Relaxed structures: Pm-3m Ni3Si(111) on Pm-3m LaPd3(110)

5 cells of Ni3Si(111) on 4 of LaPd3(110), with [1-21] along [001]; the film is strained by −1.2% and −3.2% in the plane and +1.5% along its normal. The learned potential PET-MAD placed the film on the substrate, for up to three pairs of terminations. DFT then relaxed up to 6 Å on each side of the interface, with the rest of the substrate held and the rest of the film rigid, and the same atoms of each slab alone.

The interface (16 La, 90 Ni, 48 Pd and 30 Si atoms), relaxed in r2SCAN+rVV10:
184
Lattice="-8.3675 0 0 -4.1837 -11.8334 0 0 0 35.84" pbc="T T F"
La -8.363 -11.82 6.779
La -4.179 -11.82 6.779
La -8.363 -5.903 6.779
La -4.179 -5.903 6.779
Pd -8.366 -8.872 7.004
Pd -4.182 -8.872 7.004
Pd -8.366 -2.955 7.004
Pd -4.182 -2.955 7.004
Pd -10.457 -10.401 8.206
Pd -6.273 -10.401 8.206
Pd -10.455 -7.341 8.207
Pd -6.271 -7.341 8.207
Pd -6.273 -4.484 8.206
Pd -2.089 -4.484 8.206
Pd -6.271 -1.424 8.207
Pd -2.088 -1.424 8.207
Pd -12.547 -11.829 9.686
Pd -8.364 -11.829 9.686
Pd -8.364 -5.912 9.686
Pd -4.18 -5.912 9.686
La -8.37 -8.872 9.801
La -4.186 -8.872 9.801
La -8.37 -2.955 9.801
La -4.186 -2.955 9.801
Pd -10.459 -10.36 11.238
Pd -6.275 -10.36 11.238
Pd -10.461 -7.387 11.235
Pd -6.277 -7.387 11.235
Pd -6.275 -4.443 11.238
Pd -2.091 -4.443 11.238
Pd -6.277 -1.47 11.235
Pd -2.093 -1.47 11.235
La -8.358 -11.831 12.709
La -4.184 -11.822 12.72
Pd -8.372 -8.87 12.712
Pd -4.171 -8.87 12.737
La -8.36 -5.911 12.704
La -4.187 -5.914 12.725
Pd -8.357 -2.951 12.715
Pd -4.17 -2.955 12.723
Pd -6.258 -10.306 14.136
Pd -6.264 -7.432 14.15
Pd -2.077 -4.399 14.128
Pd -6.252 -1.5 14.115
Pd -10.458 -10.322 14.175
Pd -10.464 -7.409 14.165
Pd -6.258 -4.393 14.17
Pd -2.066 -1.505 14.167
Pd -12.495 -11.815 15.632
Pd -8.307 -11.812 15.597
Pd -8.352 -5.909 15.582
Pd -4.185 -5.907 15.631
La -8.389 -8.865 15.752
La -4.144 -8.863 15.849
La -4.123 -2.972 15.805
La -8.303 -2.921 15.78
Pd -6.231 -10.415 16.89
Pd -6.327 -7.303 16.92
Pd -1.999 -4.505 16.877
Pd -6.137 -1.372 16.857
Pd -10.409 -10.547 16.993
Pd -10.474 -7.156 16.956
Pd -6.286 -4.626 16.986
Pd -2.044 -1.256 16.974
Si -7.012 -8.674 18.924
Ni -5.045 -2.768 18.897
Ni -9.208 -2.734 18.89
Ni -9.063 -9.83 19.016
Ni -4.967 -9.843 19.033
Ni -11.19 -8.698 18.952
Ni -9.066 -7.493 19.025
Ni -4.922 -7.485 19.025
Ni -9.161 -5.101 19.049
Ni -4.904 -5.135 19.032
Ni -5.015 -0.375 19.012
Ni -0.774 -0.36 19.005
Ni -7.051 -11.087 19.128
Si -11.307 -11.037 19.11
Si -2.877 -6.286 19.052
Ni -7.02 -6.235 19.101
Si -7.156 -3.887 19.068
Ni -2.897 -3.899 19.095
Ni -7.102 -1.565 19.107
Si -3.014 -1.588 19.09
Ni -9.898 -11.016 21.034
Si -9.87 -8.658 20.997
Ni -5.698 -8.656 21.044
Ni -3.593 -7.485 21.03
Ni -9.883 -6.302 21.037
Si -5.688 -6.299 21.045
Ni -5.739 -3.922 20.998
Si -1.532 -3.93 21.033
Si -5.722 -1.56 21.027
Ni -1.566 -1.567 20.991
Si -5.701 -11.02 21.057
Ni -7.794 -9.838 21.073
Ni -3.607 -9.828 21.051
Ni -7.78 -7.48 21.058
Ni -7.812 -5.115 21.085
Ni -3.63 -5.108 21.082
Ni -7.863 -2.748 21.066
Ni -3.677 -2.744 21.068
Ni -7.837 -0.378 21.086
Ni -3.657 -0.376 21.085
Si -8.505 -11.02 23.089
Ni -4.317 -11.014 23.084
Ni -10.588 -9.839 23.065
Ni -6.409 -9.841 23.076
Ni -8.503 -8.655 23.078
Si -4.319 -8.657 23.082
Ni -10.591 -7.48 23.061
Ni -6.408 -7.473 23.073
Si -8.501 -6.296 23.085
Ni -4.314 -6.303 23.077
Ni -6.398 -5.106 23.065
Ni -2.224 -5.109 23.068
Ni -8.503 -3.928 23.092
Si -4.325 -3.928 23.091
Ni -6.411 -2.741 23.052
Ni -2.225 -2.743 23.053
Si -8.512 -1.559 23.091
Ni -4.321 -1.559 23.093
Ni -6.412 -0.376 23.066
Ni -2.22 -0.377 23.06
Si -11.309 -11.024 25.096
Ni -7.125 -11.026 25.101
Ni -9.218 -9.839 25.1
Ni -5.036 -9.841 25.101
Ni -11.308 -8.659 25.101
Si -7.125 -8.657 25.096
Ni -9.22 -7.475 25.101
Ni -5.034 -7.472 25.1
Ni -7.125 -6.292 25.101
Si -2.941 -6.29 25.096
Ni -9.218 -5.106 25.1
Ni -5.036 -5.108 25.101
Si -7.125 -3.924 25.096
Ni -2.941 -3.926 25.101
Ni -9.22 -2.741 25.101
Ni -5.034 -2.739 25.1
Ni -7.125 -1.559 25.101
Si -2.941 -1.557 25.096
Ni -5.036 -0.375 25.101
Ni -0.85 -0.372 25.1
Ni -9.926 -11.02 27.1
Si -5.74 -11.021 27.145
Ni -7.833 -9.84 27.102
Ni -3.652 -9.838 27.103
Si -9.924 -8.655 27.145
Ni -5.743 -8.653 27.1
Ni -7.836 -7.472 27.103
Ni -3.65 -7.473 27.102
Ni -9.926 -6.287 27.1
Si -5.74 -6.288 27.145
Ni -7.834 -5.106 27.102
Ni -3.652 -5.105 27.103
Ni -5.743 -3.92 27.1
Si -1.556 -3.921 27.145
Ni -7.836 -2.738 27.103
Ni -3.65 -2.74 27.102
Si -5.74 -1.554 27.145
Ni -1.559 -1.553 27.1
Ni -7.833 -0.373 27.102
Ni -3.652 -0.372 27.103
Si -8.543 -11.019 29.118
Ni -4.372 -11.022 29.115
Ni -10.632 -9.83 29.114
Ni -6.446 -9.845 29.113
Ni -8.556 -8.656 29.115
Si -4.359 -8.653 29.118
Ni -10.63 -7.479 29.113
Ni -6.448 -7.463 29.114
Si -8.543 -6.286 29.118
Ni -4.372 -6.289 29.115
Ni -6.446 -5.112 29.113
Ni -2.264 -5.096 29.114
Ni -8.556 -3.922 29.115
Si -4.359 -3.919 29.118
Ni -6.448 -2.73 29.114
Ni -2.263 -2.745 29.113
Si -8.543 -1.553 29.118
Ni -4.372 -1.556 29.115
Ni -6.446 -0.379 29.113
Ni -2.264 -0.363 29.114

The strained slab of Pm-3m Ni3Si(111) alone (90 Ni and 30 Si atoms), relaxed in r2SCAN+rVV10:
120
Lattice="-8.3675 0 0 -4.1837 -11.8334 0 0 0 24" pbc="T T F"
Si -11.241 -11.018 6.918
Si -7.057 -8.652 6.918
Si -2.873 -6.285 6.918
Si -7.057 -3.918 6.918
Si -2.873 -1.552 6.918
Ni -7.047 -11.018 6.954
Ni -9.155 -9.829 6.952
Ni -4.969 -9.843 6.952
Ni -11.231 -8.651 6.954
Ni -9.153 -7.476 6.952
Ni -4.971 -7.462 6.952
Ni -7.047 -6.284 6.954
Ni -9.155 -5.096 6.952
Ni -4.969 -5.11 6.952
Ni -2.863 -3.918 6.954
Ni -9.153 -2.743 6.952
Ni -4.971 -2.729 6.952
Ni -7.047 -1.551 6.954
Ni -4.969 -0.376 6.952
Ni -0.788 -0.362 6.952
Si -5.68 -11.019 8.933
Si -9.864 -8.652 8.933
Si -5.68 -6.285 8.933
Si -1.497 -3.919 8.933
Si -5.68 -1.552 8.933
Ni -9.859 -11.02 8.965
Ni -7.774 -9.836 8.966
Ni -3.589 -9.834 8.966
Ni -5.675 -8.653 8.965
Ni -7.773 -7.467 8.966
Ni -3.59 -7.47 8.966
Ni -9.859 -6.286 8.965
Ni -7.773 -5.103 8.966
Ni -3.589 -5.101 8.966
Ni -5.675 -3.92 8.965
Ni -7.773 -2.734 8.966
Ni -3.59 -2.736 8.966
Ni -1.492 -1.553 8.965
Ni -7.774 -0.369 8.966
Ni -3.589 -0.367 8.966
Si -8.48 -11.019 10.991
Ni -4.3 -11.018 10.981
Ni -10.571 -9.834 10.979
Ni -6.388 -9.837 10.98
Ni -8.484 -8.651 10.981
Si -4.296 -8.652 10.991
Ni -10.572 -7.471 10.98
Ni -6.387 -7.467 10.979
Si -8.48 -6.285 10.991
Ni -4.3 -6.285 10.981
Ni -6.388 -5.104 10.98
Ni -2.204 -5.101 10.979
Ni -8.484 -3.918 10.981
Si -4.296 -3.918 10.991
Ni -6.387 -2.734 10.979
Ni -2.204 -2.737 10.98
Si -8.48 -1.552 10.991
Ni -4.3 -1.551 10.981
Ni -6.388 -0.37 10.98
Ni -2.203 -0.367 10.979
Si -11.28 -11.018 13.002
Ni -7.096 -11.02 13.007
Ni -9.189 -9.833 13.006
Ni -5.007 -9.836 13.007
Ni -11.28 -8.653 13.007
Si -7.096 -8.651 13.002
Ni -9.191 -7.469 13.007
Ni -5.005 -7.466 13.006
Ni -7.096 -6.287 13.007
Si -2.913 -6.284 13.002
Ni -9.189 -5.1 13.006
Ni -5.007 -5.102 13.007
Si -7.096 -3.918 13.002
Ni -2.912 -3.92 13.007
Ni -9.191 -2.736 13.007
Ni -5.005 -2.733 13.006
Ni -7.096 -1.553 13.007
Si -2.913 -1.551 13.002
Ni -5.007 -0.369 13.007
Ni -0.821 -0.366 13.006
Ni -9.898 -11.014 15.006
Ni -7.805 -9.834 15.007
Ni -3.623 -9.832 15.009
Ni -5.714 -8.647 15.006
Ni -7.807 -7.466 15.009
Ni -3.621 -7.467 15.007
Ni -9.898 -6.281 15.006
Ni -7.805 -5.101 15.007
Ni -3.623 -5.099 15.009
Ni -5.714 -3.914 15.006
Ni -7.807 -2.732 15.009
Ni -3.621 -2.734 15.007
Ni -1.53 -1.547 15.006
Ni -7.805 -0.367 15.007
Ni -3.623 -0.366 15.009
Si -5.711 -11.015 15.051
Si -9.895 -8.649 15.051
Si -5.711 -6.282 15.051
Si -1.528 -3.915 15.051
Si -5.711 -1.549 15.051
Si -8.514 -11.014 17.024
Ni -4.343 -11.017 17.021
Ni -10.603 -9.824 17.02
Ni -6.418 -9.839 17.019
Ni -8.527 -8.65 17.021
Si -4.33 -8.647 17.024
Ni -10.601 -7.473 17.019
Ni -6.419 -7.457 17.02
Si -8.514 -6.28 17.024
Ni -4.343 -6.283 17.021
Ni -6.418 -5.106 17.019
Ni -2.235 -5.09 17.02
Ni -8.527 -3.916 17.021
Si -4.33 -3.913 17.024
Ni -6.419 -2.724 17.02
Ni -2.234 -2.739 17.019
Si -8.514 -1.547 17.024
Ni -4.343 -1.55 17.021
Ni -6.417 -0.373 17.019
Ni -2.235 -0.357 17.02

The interface (16 La, 90 Ni, 48 Pd and 30 Si atoms), relaxed in r2SCAN+rVV10:
184
Lattice="-8.3675 0 0 -4.1837 -11.8334 0 0 0 36" pbc="T T F"
Pd -10.461 -10.857 6.517
Pd -6.277 -10.857 6.517
Pd -6.277 -4.94 6.517
Pd -2.094 -4.94 6.517
La -8.363 -8.891 7.432
La -4.179 -8.891 7.432
La -8.363 -2.974 7.432
La -4.179 -2.974 7.432
Pd -8.368 -6.011 7.79
Pd -4.184 -6.011 7.79
Pd -8.368 -0.094 7.79
Pd -4.184 -0.094 7.79
Pd -10.458 -7.454 9.048
Pd -6.275 -7.454 9.048
Pd -6.275 -1.537 9.048
Pd -2.091 -1.537 9.048
Pd -10.457 -10.288 9.152
Pd -6.274 -10.288 9.152
Pd -6.274 -4.371 9.152
Pd -2.09 -4.371 9.152
Pd -8.365 -8.852 10.51
Pd -4.182 -8.852 10.51
Pd -8.365 -2.935 10.51
Pd -4.182 -2.935 10.51
La -8.367 -5.918 10.596
La -4.183 -5.918 10.596
La -4.183 -0.001 10.596
La 0 -0.001 10.596
Pd -10.459 -10.354 12.041
Pd -6.276 -10.354 12.041
Pd -10.459 -7.396 12.041
Pd -6.276 -7.396 12.041
Pd -6.276 -4.438 12.041
Pd -2.092 -4.438 12.041
Pd -6.276 -1.479 12.041
Pd -2.092 -1.479 12.041
La -8.378 -2.954 13.39
La -4.184 -2.946 13.39
La -8.368 -8.872 13.532
La -4.19 -8.874 13.497
Pd -8.348 -11.816 13.616
Pd -4.212 -11.818 13.597
Pd -8.372 -5.907 13.585
Pd -4.187 -5.901 13.575
Pd -10.469 -7.283 14.925
Pd -6.271 -7.289 14.934
Pd -10.466 -10.45 14.995
Pd -6.286 -4.479 14.955
Pd -2.104 -4.467 14.989
Pd -6.287 -1.423 14.986
Pd -2.094 -1.374 14.991
Pd -6.284 -10.334 15.119
Pd -8.375 -2.936 16.087
Pd -4.2 -2.893 16.087
Pd -4.073 -8.991 16.323
Pd -8.516 -9.056 16.435
La -8.353 -0.065 16.728
La -8.324 -5.859 16.777
La -4.218 -5.775 16.75
La -4.15 -0.03 16.8
Pd -6.276 -8.31 17.444
Pd -10.481 -7.815 17.544
Pd -6.285 -3.196 17.478
Pd -2.102 -2.803 17.48
Ni -8.398 -10.14 19.348
Ni -8.417 -7.762 19.326
Ni -4.199 -7.79 19.328
Ni -4.23 -3.055 19.312
Ni -8.404 -3.011 19.297
Ni -6.303 -11.316 19.394
Ni -4.223 -10.14 19.417
Ni -6.306 -6.588 19.395
Si -10.51 -11.319 19.542
Si -10.485 -6.553 19.522
Ni -8.386 -5.362 19.539
Si -6.289 -4.283 19.511
Ni -2.119 -4.267 19.481
Ni -6.307 -1.769 19.479
Si -2.115 -1.78 19.526
Ni -4.212 -0.69 19.496
Ni -8.407 -0.638 19.527
Ni -10.469 -9.046 19.61
Si -6.318 -9.008 19.592
Ni -4.218 -5.439 19.567
Ni -7.066 -7.777 21.447
Ni -7.064 -3.064 21.41
Ni -2.882 -2.999 21.424
Ni -9.135 -11.292 21.476
Si -4.95 -11.306 21.48
Ni -11.263 -10.139 21.546
Ni -7.054 -10.141 21.482
Si -9.125 -8.941 21.493
Ni -4.946 -8.931 21.464
Ni -2.889 -7.74 21.465
Ni -9.127 -6.598 21.486
Si -4.955 -6.596 21.483
Ni -7.004 -5.436 21.507
Ni -2.834 -5.364 21.541
Si -9.139 -4.199 21.489
Ni -4.939 -4.186 21.495
Si -4.96 -1.858 21.479
Ni -0.759 -1.873 21.482
Ni -7.031 -0.692 21.543
Ni -2.849 -0.64 21.505
Ni -11.933 -11.322 23.531
Si -7.742 -11.314 23.539
Ni -9.832 -10.131 23.514
Ni -5.651 -10.129 23.5
Ni -7.746 -8.944 23.506
Si -3.566 -8.944 23.535
Ni -9.846 -7.772 23.499
Ni -5.663 -7.757 23.495
Si -7.744 -6.581 23.532
Ni -3.567 -6.582 23.511
Ni -9.824 -5.41 23.525
Ni -5.648 -5.385 23.52
Ni -7.751 -4.209 23.489
Si -3.564 -4.21 23.53
Ni -5.676 -3.014 23.495
Ni -1.486 -3.042 23.498
Si -7.751 -1.853 23.53
Ni -3.568 -1.856 23.498
Ni -5.636 -0.652 23.517
Ni -1.469 -0.67 23.509
Si -10.548 -11.312 25.535
Ni -6.364 -11.314 25.539
Ni -8.456 -10.127 25.538
Ni -4.275 -10.13 25.54
Ni -10.547 -8.947 25.539
Si -6.364 -8.945 25.535
Ni -8.458 -7.763 25.54
Ni -4.273 -7.76 25.538
Si -10.548 -6.578 25.535
Ni -6.363 -6.58 25.539
Ni -8.456 -5.394 25.538
Ni -4.275 -5.396 25.54
Si -6.364 -4.212 25.535
Ni -2.18 -4.214 25.539
Ni -8.458 -3.029 25.54
Ni -4.273 -3.027 25.538
Ni -6.364 -1.847 25.539
Si -2.18 -1.845 25.535
Ni -8.456 -0.66 25.538
Ni -4.275 -0.663 25.54
Ni -9.165 -11.308 27.538
Ni -11.258 -10.126 27.541
Ni -7.072 -10.128 27.54
Ni -4.982 -8.941 27.538
Ni -7.075 -7.76 27.541
Ni -2.889 -7.761 27.54
Ni -9.165 -6.575 27.538
Ni -7.072 -5.394 27.54
Ni -2.891 -5.393 27.541
Ni -4.982 -4.208 27.538
Ni -7.075 -3.026 27.541
Ni -2.889 -3.028 27.54
Ni -0.798 -1.841 27.538
Ni -7.072 -0.661 27.54
Ni -2.891 -0.66 27.541
Si -4.979 -11.309 27.583
Si -9.163 -8.943 27.583
Si -4.979 -6.576 27.583
Si -9.163 -4.209 27.583
Si -4.979 -1.842 27.583
Ni -11.978 -11.31 29.554
Si -7.781 -11.307 29.556
Ni -9.87 -10.118 29.553
Ni -5.685 -10.133 29.551
Ni -7.794 -8.944 29.554
Si -3.598 -8.941 29.556
Ni -9.869 -7.767 29.551
Ni -5.687 -7.751 29.553
Si -7.781 -6.574 29.556
Ni -3.611 -6.577 29.554
Ni -9.87 -5.384 29.553
Ni -5.685 -5.4 29.551
Ni -7.794 -4.21 29.554
Si -3.598 -4.207 29.556
Ni -5.687 -3.018 29.553
Ni -1.501 -3.033 29.551
Si -7.781 -1.841 29.556
Ni -3.611 -1.844 29.554
Ni -5.685 -0.666 29.551
Ni -1.503 -0.651 29.553

The interface (16 La, 90 Ni, 48 Pd and 30 Si atoms), relaxed in r2SCAN+rVV10:
184
Lattice="-8.3675 0 0 -4.1837 -11.8334 0 0 0 35.84" pbc="T T F"
Pd -10.456 -10.444 6.627
Pd -6.272 -10.444 6.627
Pd -10.457 -7.285 6.629
Pd -6.273 -7.285 6.629
Pd -6.272 -4.527 6.627
Pd -2.088 -4.527 6.627
Pd -6.273 -1.368 6.629
Pd -2.089 -1.368 6.629
La -8.367 -8.865 7.68
La -4.183 -8.865 7.68
La -8.367 -2.948 7.68
La -4.183 -2.948 7.68
Pd -8.364 -11.822 7.871
Pd -4.18 -11.822 7.871
Pd -8.364 -5.905 7.871
Pd -4.18 -5.905 7.871
Pd -10.458 -10.3 9.384
Pd -6.274 -10.3 9.384
Pd -10.458 -7.441 9.384
Pd -6.274 -7.441 9.384
Pd -6.274 -4.384 9.384
Pd -2.09 -4.384 9.384
Pd -6.274 -1.524 9.384
Pd -2.09 -1.524 9.384
La -8.368 -11.831 10.743
La -4.184 -11.831 10.743
La -8.368 -5.914 10.743
La -4.184 -5.914 10.743
Pd -8.365 -8.871 10.796
Pd -4.181 -8.871 10.796
Pd -8.365 -2.954 10.796
Pd -4.181 -2.954 10.796
Pd -10.454 -10.35 12.225
Pd -6.272 -10.342 12.194
Pd -10.453 -7.404 12.194
Pd -6.271 -7.395 12.226
Pd -6.271 -4.437 12.306
Pd -2.09 -4.431 12.286
Pd -6.271 -1.477 12.306
Pd -2.09 -1.482 12.287
La -8.359 -8.879 13.74
La -4.176 -8.872 13.733
Pd -8.329 -5.868 13.725
Pd -4.204 -5.855 13.725
Pd -8.33 -0.051 13.724
Pd -4.201 -0.059 13.723
La -8.331 -2.96 13.806
La -4.221 -2.956 13.825
Pd -6.272 -10.508 14.93
Pd -10.458 -7.244 14.93
Pd -10.435 -10.557 15.015
Pd -6.249 -7.199 15.018
Pd -2.072 -4.504 15.156
Pd -2.068 -1.415 15.158
Pd -6.304 -4.363 15.56
Pd -6.301 -1.561 15.567
La -8.297 -11.679 16.731
La -4.163 -11.519 16.719
La -8.353 -6.229 16.719
La -4.117 -6.075 16.732
Pd -9.005 -2.959 16.945
Pd -6.145 -8.952 17.05
Pd -10.332 -8.803 17.048
Pd -3.534 -2.96 16.988
Ni -6.281 -2.973 17.968
Ni -8.381 -8.863 19.02
Ni -4.197 -8.899 19.019
Si -2.085 -2.964 18.973
Ni -10.456 -10.181 19.147
Si -6.261 -10.088 19.15
Ni -6.27 -7.577 19.149
Ni -2.079 -5.258 19.087
Ni -8.24 -4.127 19.104
Ni -8.243 -1.802 19.106
Ni -2.084 -0.669 19.081
Si -10.444 -7.673 19.152
Si -6.265 -5.261 19.204
Ni -4.309 -4.126 19.162
Ni -4.315 -1.8 19.16
Si -6.269 -0.665 19.204
Ni -4.216 -11.289 19.319
Ni -8.329 -11.227 19.283
Ni -8.397 -6.475 19.317
Ni -4.142 -6.533 19.282
Ni -6.989 -8.912 21.087
Ni -11.172 -8.849 21.089
Ni -2.787 -4.127 21.123
Ni -9.049 -2.965 21.125
Ni -2.786 -1.801 21.118
Ni -6.914 -11.283 21.196
Ni -11.139 -11.231 21.238
Si -9.085 -10.047 21.196
Ni -4.867 -10.027 21.213
Ni -9.052 -7.733 21.213
Si -4.902 -7.713 21.195
Ni -6.957 -6.53 21.239
Ni -2.731 -6.478 21.197
Si -9.062 -5.292 21.219
Ni -4.862 -5.324 21.229
Ni -6.943 -4.14 21.153
Si -4.879 -2.963 21.204
Ni -6.946 -1.787 21.154
Ni -4.862 -0.603 21.229
Si -0.696 -0.636 21.219
Ni -9.771 -11.256 23.232
Ni -5.588 -11.238 23.223
Si -11.872 -10.058 23.226
Ni -7.696 -10.059 23.178
Ni -9.804 -8.892 23.201
Ni -5.62 -8.865 23.199
Si -7.688 -7.7 23.226
Ni -3.512 -7.699 23.178
Ni -9.771 -6.52 23.223
Ni -5.588 -6.501 23.234
Ni -7.689 -5.32 23.21
Si -3.493 -5.324 23.221
Ni -9.785 -4.142 23.191
Ni -5.604 -4.137 23.214
Si -7.697 -2.962 23.21
Ni -3.508 -2.961 23.182
Ni -5.606 -1.786 23.216
Ni -1.417 -1.783 23.189
Ni -7.689 -0.603 23.21
Si -3.493 -0.601 23.22
Ni -8.394 -11.242 25.235
Ni -4.213 -11.245 25.237
Ni -10.485 -10.063 25.236
Si -6.302 -10.06 25.232
Ni -8.396 -8.878 25.237
Ni -4.21 -8.876 25.235
Si -10.486 -7.694 25.232
Ni -6.301 -7.696 25.236
Ni -8.394 -6.509 25.235
Ni -4.213 -6.512 25.237
Si -6.302 -5.327 25.232
Ni -2.118 -5.329 25.236
Ni -8.396 -4.145 25.237
Ni -4.211 -4.142 25.235
Ni -6.301 -2.963 25.236
Si -2.118 -2.96 25.232
Ni -8.394 -1.776 25.235
Ni -4.213 -1.778 25.237
Si -6.302 -0.594 25.232
Ni -2.118 -0.596 25.236
Ni -11.196 -11.242 27.239
Ni -7.01 -11.243 27.237
Ni -4.919 -10.057 27.236
Ni -11.194 -8.877 27.237
Ni -7.013 -8.875 27.239
Ni -9.103 -7.69 27.236
Ni -7.01 -6.51 27.237
Ni -2.829 -6.508 27.239
Ni -4.919 -5.323 27.236
Ni -7.013 -4.142 27.239
Ni -2.826 -4.143 27.237
Ni -9.103 -2.957 27.236
Ni -7.01 -1.776 27.237
Ni -2.829 -1.775 27.239
Ni -4.919 -0.59 27.236
Si -9.101 -10.058 27.28
Si -4.917 -7.691 27.28
Si -9.101 -5.325 27.28
Si -4.917 -2.958 27.28
Si -0.733 -0.591 27.28
Ni -9.808 -11.233 29.25
Ni -5.623 -11.249 29.248
Ni -9.807 -8.882 29.248
Ni -5.625 -8.867 29.25
Ni -9.808 -6.5 29.25
Ni -5.623 -6.515 29.248
Ni -9.807 -4.149 29.248
Ni -5.625 -4.133 29.25
Ni -5.623 -1.782 29.248
Ni -1.441 -1.766 29.25
Si -11.903 -10.056 29.253
Ni -7.732 -10.059 29.251
Si -7.719 -7.689 29.253
Ni -3.548 -7.692 29.251
Ni -7.732 -5.326 29.251
Si -3.535 -5.323 29.253
Si -7.719 -2.956 29.253
Ni -3.548 -2.959 29.251
Ni -7.732 -0.592 29.251
Si -3.535 -0.589 29.253
